Relaxed structures from a DFT study of these cases:
- (dimethylamino)trimethylsilane adsorbed on amorphous Si2N2O with 1.7 NH2, 3.4 OH and 3.4 NH per nm²
- the reaction O-H* + SiMe3(NMe2) → O-SiMe3* + HNMe2 (SiMe3(NMe2) = (dimethylamino)trimethylsilane) on amorphous Si2N2O with 1.7 NH2, 3.4 OH and 3.4 NH per nm²
- the reaction N-H* + SiMe3(NMe2) → N-SiMe3* + HNMe2 (SiMe3(NMe2) = (dimethylamino)trimethylsilane) on amorphous Si2N2O with 1.7 NH2, 3.4 OH and 3.4 NH per nm²

They can include metastable forms and reference structures, such as a clean host or a free molecule. Learned potentials proposed many of the starting structures, and made any amorphous part.

A slab (C3H32N38O18Si36), relaxed in r2SCAN+rVV10 with the first 43 atoms held:
127
Lattice="10.922 0 0 0.0679 10.7905 0 0 0 32.5" pbc="T T F"
H 0.708 9.594 6
H 10.115 7.177 6.79
N 0.896 10.101 6.853
H 7.609 5.787 6.981
H 4.85 7.588 7.139
H 3.106 3.447 7.18
H 0.412 4.178 7.151
H 6.426 8.573 7.28
H 3.903 5.499 7.486
H 7.761 3.693 7.649
O 9.733 1.228 7.785
H 4.053 0.94 7.923
N 7.094 8.241 7.956
Si 10.594 10.637 7.956
N 2.712 3.195 8.079
Si 4.576 6.609 8.206
Si 7.427 6.565 8.23
Si 10.137 7.73 8.165
N 9.49 9.339 8.226
N 7.232 0.273 8.261
Si 1.631 9.395 8.302
H 3.095 9.39 8.338
N 7.762 3.069 8.437
Si 1.142 3.917 8.402
H 6.286 0.528 8.525
Si 8.35 1.501 8.583
N 0.922 7.84 8.628
Si 3.59 1.934 8.909
Si 7.85 9.495 8.861
N 6.018 6.035 9.082
N 8.939 6.819 9.06
N 0.775 10.541 9.269
N 3.588 7.161 9.469
O 0.424 2.97 9.571
N 1.164 5.246 9.554
Si 1.85 6.815 9.665
O 4.874 2.335 9.835
O 2.588 1.441 10.069
Si 8.107 3.356 10.133
N 8.503 1.684 10.305
N 9.365 4.446 10.44
Si 9.002 6.091 10.548
Si 0.161 4.258 10.594
Si 1.458 0.44 10.608
N 7.65 9.656 10.614
Si 6.162 5.466 10.728
N 6.687 3.829 10.953
Si 3.834 7.177 11.188
Si 7.765 0.536 11.254
Si 5.568 2.565 11.289
O 10.336 6.604 11.293
N 2.103 7.255 11.348
O 2.449 10.035 11.272
N 7.522 6.31 11.387
O 4.795 5.891 11.498
N 0.429 1.041 11.882
N 6.267 1.108 11.965
O 4.391 8.374 12.14
Si 1.804 8.78 12.066
N 0.134 9.106 12.066
O 4.601 3.366 12.299
N 0.417 4.019 12.324
Si 7.957 9.214 12.329
N 8.798 10.73 12.534
Si 10.421 7.641 12.55
Si 10.465 10.612 12.677
Si 0.83 2.415 12.865
Si 7.995 6.418 13.03
N 8.823 7.915 12.973
N 2.452 2.233 13.314
N 6.637 9.342 13.436
Si 5.93 0.19 13.457
Si 3.675 3.38 13.596
Si 10.738 5.074 13.706
N 0.358 6.744 13.707
N 2.309 8.677 13.718
Si 3.987 8.982 13.656
N 4.315 10.69 13.749
N 8.976 5.155 13.751
O 3.163 4.824 14.103
O 10.91 2.144 14.266
N 6.868 6.456 14.291
O 10.734 10.46 14.298
Si 3.245 1.131 14.402
O 6.605 1.041 14.687
Si 6.442 8.103 14.72
Si 1.372 7.675 14.776
N 4.352 2.434 14.884
O 6.721 3.764 14.91
N 4.769 8.214 14.949
Si 7.707 5.056 14.981
Si 0.328 0.868 15.227
N 0.588 4.573 15.158
Si 6 2.377 15.39
H 4.241 7.467 15.396
N 2.021 0.661 15.496
H 0.324 3.667 15.513
Si 2.231 5.006 15.462
H 10.782 9.099 15.5
N 2.337 6.673 15.789
O 0.498 8.488 15.901
O 7.324 8.515 16.034
H 2.298 10.707 16.151
H 3.342 3.367 16.392
H 7.744 7.774 16.485
O 10.454 0.97 16.601
N 8.29 5.258 16.566
O 2.8 4.116 16.7
H 9.262 5.52 16.666
H 2.194 6.912 16.764
N 6.259 2.205 17.068
H 8.043 4.563 17.256
H 6.326 1.266 17.431
H 5.771 2.801 17.721
H 8.368 10.158 17.977
Si 10.326 0.758 18.233
H 9.807 9.165 18.155
H 8.589 2.479 18.433
C 9.311 10.067 18.521
H 1.613 10.347 18.546
H 1.776 1.311 18.662
H 10.201 3.184 18.652
C 1.112 0.485 18.928
C 9.569 2.325 18.892
H 9.089 9.925 19.581
H 1.089 0.41 20.018
H 9.439 2.295 19.977

A slab (C3H32N38O18Si36), relaxed in r2SCAN+rVV10 with the first 43 atoms held:
127
Lattice="10.922 0 0 0.0679 10.7905 0 0 0 32.5" pbc="T T F"
H 0.708 9.594 6
H 10.115 7.177 6.79
N 0.896 10.101 6.853
H 7.608 5.787 6.981
H 4.85 7.588 7.139
H 3.106 3.447 7.18
H 0.412 4.178 7.15
H 6.426 8.573 7.28
H 3.903 5.499 7.486
H 7.761 3.693 7.649
O 9.733 1.228 7.785
H 4.053 0.94 7.923
N 7.094 8.241 7.956
Si 10.594 10.637 7.956
N 2.712 3.195 8.079
Si 4.576 6.609 8.206
Si 7.427 6.565 8.23
Si 10.137 7.73 8.165
N 9.49 9.339 8.226
N 7.232 0.273 8.261
Si 1.631 9.395 8.302
H 3.095 9.39 8.338
N 7.762 3.068 8.437
Si 1.142 3.917 8.402
H 6.286 0.528 8.525
Si 8.35 1.5 8.583
N 0.922 7.84 8.628
Si 3.59 1.934 8.909
Si 7.85 9.495 8.861
N 6.018 6.035 9.082
N 8.939 6.819 9.06
N 0.775 10.541 9.269
N 3.588 7.161 9.469
O 0.424 2.97 9.571
N 1.164 5.246 9.554
Si 1.85 6.815 9.665
O 4.874 2.335 9.835
O 2.588 1.441 10.069
Si 8.107 3.356 10.133
N 8.503 1.684 10.305
N 9.365 4.446 10.44
Si 9.002 6.091 10.548
Si 0.161 4.258 10.594
Si 1.459 0.439 10.608
N 7.651 9.662 10.61
Si 6.164 5.467 10.729
N 6.688 3.83 10.952
Si 3.832 7.17 11.188
Si 7.767 0.54 11.259
Si 5.567 2.57 11.288
O 10.336 6.606 11.294
N 2.101 7.251 11.348
O 2.449 10.032 11.271
N 7.523 6.31 11.391
O 4.796 5.887 11.497
N 0.43 1.04 11.884
N 6.27 1.118 11.977
O 4.388 8.364 12.144
Si 1.805 8.776 12.067
N 0.134 9.104 12.069
O 4.59 3.371 12.286
N 0.413 4.021 12.323
Si 7.957 9.209 12.315
N 8.798 10.726 12.537
Si 10.421 7.639 12.555
Si 10.466 10.61 12.678
Si 0.827 2.419 12.865
Si 8.003 6.414 13.036
N 8.822 7.917 12.973
N 2.449 2.237 13.317
Si 5.913 0.177 13.447
N 6.625 9.335 13.403
Si 3.679 3.377 13.593
Si 10.733 5.073 13.717
N 0.356 6.743 13.712
N 2.308 8.669 13.72
Si 3.982 8.972 13.657
N 4.3 10.68 13.732
N 8.974 5.155 13.763
O 3.185 4.822 14.109
O 10.904 2.142 14.262
N 6.863 6.459 14.293
O 10.731 10.458 14.302
Si 3.244 1.128 14.391
O 6.573 0.966 14.734
Si 6.446 8.105 14.695
O 6.805 3.688 14.806
Si 1.374 7.667 14.782
N 4.374 2.416 14.86
Si 7.678 5.055 14.983
N 4.777 8.223 14.959
N 0.608 4.562 15.148
Si 0.329 0.87 15.222
Si 6.024 2.37 15.365
H 4.256 7.472 15.408
N 2.022 0.657 15.492
H 0.33 3.674 15.533
Si 2.243 5.001 15.463
H 10.794 9.094 15.502
N 2.346 6.67 15.789
O 0.515 8.494 15.908
O 7.405 8.479 15.972
H 7.519 9.42 16.139
H 2.289 10.675 16.119
H 3.383 3.391 16.431
O 10.445 0.98 16.593
N 8.044 5.242 16.624
O 2.803 4.118 16.709
H 2.196 6.9 16.765
H 8.463 6.117 16.909
N 6.304 2.335 17.048
H 8.442 4.465 17.132
H 6.223 3.209 17.548
H 5.927 1.58 17.601
H 9.215 9.382 18.009
H 8.07 10.734 18.082
Si 10.307 0.767 18.224
H 1.315 9.954 18.416
C 9.001 10.336 18.497
H 8.882 2.726 18.59
H 10.597 3.188 18.643
H 1.819 0.825 18.661
C 1.007 0.127 18.876
C 9.872 2.427 18.944
H 8.833 10.139 19.558
H 9.843 2.404 20.035
H 1.04 10.768 19.958

A slab (C3H32N38O18Si36), relaxed in r2SCAN+rVV10 with the first 43 atoms held:
127
Lattice="10.922 0 0 0.0679 10.7905 0 0 0 32.5" pbc="T T F"
H 0.708 9.594 6
H 10.115 7.177 6.79
N 0.896 10.101 6.853
H 7.609 5.787 6.981
H 4.85 7.588 7.139
H 3.106 3.447 7.18
H 0.412 4.178 7.151
H 6.426 8.573 7.28
H 3.903 5.499 7.486
H 7.761 3.693 7.649
O 9.733 1.228 7.785
H 4.053 0.94 7.923
N 7.094 8.241 7.956
Si 10.594 10.637 7.956
N 2.712 3.195 8.079
Si 4.576 6.609 8.206
Si 7.427 6.565 8.23
Si 10.137 7.73 8.165
N 9.49 9.339 8.226
N 7.232 0.273 8.261
Si 1.631 9.395 8.302
H 3.095 9.39 8.338
N 7.762 3.069 8.437
Si 1.142 3.917 8.402
H 6.286 0.528 8.525
Si 8.35 1.501 8.583
N 0.922 7.84 8.628
Si 3.59 1.934 8.909
Si 7.85 9.495 8.861
N 6.018 6.035 9.082
N 8.939 6.819 9.06
N 0.775 10.541 9.269
N 3.588 7.161 9.469
O 0.424 2.97 9.571
N 1.164 5.246 9.554
Si 1.85 6.815 9.665
O 4.874 2.335 9.835
O 2.588 1.441 10.069
Si 8.107 3.356 10.133
N 8.503 1.684 10.305
N 9.365 4.446 10.44
Si 9.002 6.091 10.548
Si 0.161 4.258 10.594
Si 1.459 0.439 10.61
N 7.652 9.656 10.614
Si 6.161 5.468 10.729
N 6.686 3.829 10.954
Si 3.833 7.182 11.188
Si 7.763 0.536 11.254
Si 5.567 2.566 11.289
O 10.335 6.606 11.294
N 2.103 7.259 11.348
O 2.445 10.037 11.285
N 7.521 6.312 11.385
O 4.797 5.898 11.5
N 0.429 1.042 11.882
N 6.262 1.107 11.966
O 4.383 8.385 12.138
Si 1.805 8.778 12.082
N 0.134 9.106 12.084
O 4.599 3.367 12.298
N 0.42 4.016 12.318
Si 7.962 9.213 12.328
N 8.799 10.732 12.533
Si 10.426 7.636 12.56
Si 10.465 10.616 12.679
Si 0.832 2.416 12.863
Si 7.996 6.413 13.026
N 8.825 7.912 12.977
N 2.453 2.227 13.318
N 6.644 9.348 13.434
Si 5.928 0.191 13.461
Si 3.674 3.379 13.595
N 8.975 5.149 13.745
Si 10.737 5.068 13.696
N 0.373 6.727 13.699
N 2.306 8.669 13.738
Si 3.98 8.978 13.661
N 4.316 10.684 13.78
O 3.164 4.825 14.096
O 10.9 2.157 14.259
N 6.87 6.454 14.289
O 10.722 10.484 14.307
Si 3.241 1.136 14.42
O 6.612 1.047 14.685
Si 6.455 8.102 14.709
Si 1.368 7.653 14.803
N 4.361 2.436 14.883
N 4.777 8.184 14.929
O 6.733 3.775 14.96
Si 7.722 5.069 14.991
N 0.581 4.582 15.149
Si 0.328 0.89 15.231
H 4.294 7.358 15.269
Si 6.005 2.378 15.401
Si 2.219 5.019 15.45
H 10.752 9.102 15.424
N 2.009 0.703 15.523
H 0.319 3.696 15.55
N 2.323 6.674 15.844
O 0.411 8.458 15.855
O 7.327 8.521 16.028
H 2.22 0.032 16.253
H 3.331 3.351 16.354
H 7.774 7.783 16.461
N 8.339 5.314 16.556
H 9.32 5.55 16.631
H 9.546 0.867 16.661
O 10.502 0.976 16.663
O 2.774 4.086 16.663
H 3.534 9.394 17.019
N 6.277 2.177 17.072
H 4.774 5.612 17.178
H 8.066 4.69 17.3
H 6.196 1.245 17.451
Si 2.783 7.099 17.503
H 5.91 2.851 17.728
H 5.261 7.244 17.666
H 1.87 9.41 17.704
C 4.521 6.455 17.824
C 2.857 8.948 17.752
H 0.548 6.788 18.468
H 1.487 5.288 18.604
C 1.537 6.375 18.685
H 3.279 9.144 18.742
H 4.614 6.112 18.858
H 1.784 6.626 19.72

A slab (C3H32N38O18Si36), relaxed in r2SCAN+rVV10 with the first 43 atoms held:
127
Lattice="10.922 0 0 0.0679 10.7905 0 0 0 32.5" pbc="T T F"
H 0.708 9.594 6
H 10.115 7.177 6.79
N 0.896 10.101 6.853
H 7.608 5.787 6.981
H 4.85 7.588 7.139
H 3.106 3.447 7.18
H 0.412 4.178 7.15
H 6.426 8.573 7.28
H 3.903 5.499 7.486
H 7.761 3.693 7.649
O 9.733 1.228 7.785
H 4.053 0.94 7.923
N 7.094 8.241 7.956
Si 10.594 10.637 7.956
N 2.712 3.195 8.079
Si 4.576 6.609 8.206
Si 7.427 6.565 8.23
Si 10.137 7.73 8.165
N 9.49 9.339 8.226
N 7.232 0.273 8.261
Si 1.631 9.395 8.302
H 3.095 9.39 8.338
N 7.762 3.068 8.437
Si 1.142 3.917 8.402
H 6.286 0.528 8.525
Si 8.35 1.5 8.583
N 0.922 7.84 8.628
Si 3.59 1.934 8.909
Si 7.85 9.495 8.861
N 6.018 6.035 9.082
N 8.939 6.819 9.06
N 0.775 10.541 9.269
N 3.588 7.161 9.469
O 0.424 2.97 9.571
N 1.164 5.246 9.554
Si 1.85 6.815 9.665
O 4.874 2.335 9.835
O 2.588 1.441 10.069
Si 8.107 3.356 10.133
N 8.503 1.684 10.305
N 9.365 4.446 10.44
Si 9.002 6.091 10.548
Si 0.161 4.258 10.594
Si 1.459 0.438 10.61
N 7.652 9.656 10.614
Si 6.161 5.468 10.728
N 6.687 3.83 10.954
Si 3.833 7.182 11.188
Si 7.763 0.536 11.254
Si 5.567 2.567 11.289
O 10.335 6.607 11.293
N 2.103 7.259 11.347
O 2.446 10.037 11.286
N 7.522 6.312 11.385
O 4.798 5.899 11.501
N 0.429 1.041 11.882
N 6.262 1.107 11.965
O 4.383 8.384 12.139
Si 1.805 8.777 12.083
N 0.135 9.106 12.085
O 4.6 3.369 12.299
N 0.42 4.016 12.317
Si 7.962 9.213 12.328
N 8.799 10.731 12.533
Si 10.428 7.635 12.559
Si 10.465 10.616 12.679
Si 0.831 2.416 12.862
Si 7.997 6.414 13.027
N 8.826 7.913 12.977
N 2.453 2.23 13.316
N 6.643 9.346 13.433
Si 5.927 0.19 13.459
Si 3.674 3.382 13.596
N 8.976 5.149 13.744
Si 10.738 5.067 13.696
N 0.376 6.724 13.695
N 2.307 8.666 13.739
Si 3.98 8.978 13.662
N 4.314 10.684 13.777
O 3.164 4.827 14.099
O 10.899 2.157 14.258
N 6.873 6.455 14.291
O 10.721 10.485 14.307
Si 3.242 1.137 14.416
O 6.611 1.044 14.684
Si 6.454 8.103 14.709
Si 1.368 7.649 14.802
N 4.361 2.435 14.882
O 6.732 3.773 14.948
N 4.777 8.187 14.932
Si 7.722 5.065 14.988
N 0.581 4.583 15.149
Si 0.329 0.892 15.231
H 4.285 7.374 15.289
Si 6.006 2.378 15.397
H 10.753 9.103 15.412
N 2.01 0.706 15.52
H 0.319 3.696 15.55
Si 2.219 5.019 15.454
O 0.402 8.452 15.846
N 2.321 6.674 15.855
O 7.323 8.525 16.03
H 2.224 0.041 16.255
H 3.322 3.339 16.347
H 7.783 7.795 16.46
N 8.334 5.298 16.557
H 9.313 5.541 16.639
H 9.55 0.866 16.664
O 10.506 0.974 16.664
O 2.765 4.074 16.661
H 3.507 9.383 17.029
N 6.285 2.179 17.067
H 8.066 4.659 17.291
H 6.213 1.246 17.445
H 5.17 6.935 17.436
Si 2.688 7.116 17.536
H 5.92 2.85 17.727
H 1.826 9.449 17.667
C 2.8 8.967 17.753
H 4.441 5.37 17.862
C 4.374 6.448 18.004
H 0.393 6.862 18.369
H 1.29 5.343 18.561
C 1.357 6.429 18.646
H 3.198 9.175 18.75
H 4.558 6.664 19.06
H 1.548 6.674 19.694
